Computed properties of Rb2SnPo2 (Ibam)

This crystal was built from Rb2ZnPo2 (Ibam; itself a constructed crystal) by replacing Zn by Sn.

How was it computed?
The geometry is from r2SCAN (VASP, 500 eV cutoff) under symmetry constraints. Single-point runs followed with the hybrid HSE06 (VASP) and TPSS (VASP). Values from PBEsol (VASP) follow a separate relaxation.

Computing times, on virtual CPUs of a shared Intel Xeon server
Method | k-points | One run
r2SCAN (VASP) | 6×6×6 | 9.8 min on 16 CPUs
PBEsol (VASP) | 6×6×6 | 3 min on 12 CPUs
TPSS (VASP) | 6×6×6 | 12 min on 8 CPUs
DD-RSH-CAM (VASP) | 3×3×3 | 11 min on 16 CPUs
HSE06 (VASP) | 3×3×3 | 23 min on 16 CPUs
One run is the wall time to compute the 10-atom cell from scratch, at fixed geometry with those k-points, plus any analysis of its bands, orbitals and charges, which differs between methods. One run of DD-RSH-CAM (VASP) leaves out the run for its permittivity.

Spin-orbit coupling splits the 6p bands of Po by 2 eV or more, so the gaps, masses and densities of states of a method without it are rough.

What does the calculation predict?
Property | r2SCAN | HSE06 | PBEsol | TPSS
Band gap (eV) | 1.10 | 1.25 | 0.84 | 0.99
Formation energy (eV/atom) | −0.707 | n/a | −0.551 | n/a
Volume per atom (Å³) | 48.86 | n/a | 46.99 | n/a
Harmonic-mean electron mass (m_e) | 0.819 | n/a | 0.721 | n/a
Harmonic-mean hole mass (m_e) | 1.13 | n/a | 1.10 | n/a

In r2SCAN the gap is indirect; the valence edge is mainly Po p and Sn s. The machine-learned potential PET-MAD-S 1.6 has no result, as it shrinks the cell's volume by over 3%, and such a cell with this element isn't given.

Where are the atoms?
The crystal is orthorhombic (Ibam). Its primitive cell in fractional coordinates:
a, b, c = 9.556, 9.556, 9.556 Å; α, β, γ = 130.11°, 72.12°, 131.51°
Sn 0.75 0.75 0
Sn 0.25 0.25 0
Rb 0.8586 0.6843 0.5429
Rb 0.1414 0.3157 0.4571
Rb 0.6414 0.1843 0.8257
Rb 0.3586 0.8157 0.1743
Po 0.615 0.7158 0.3308
Po 0.385 0.2842 0.6692
Po 0.885 0.2158 0.1008
Po 0.115 0.7842 0.8992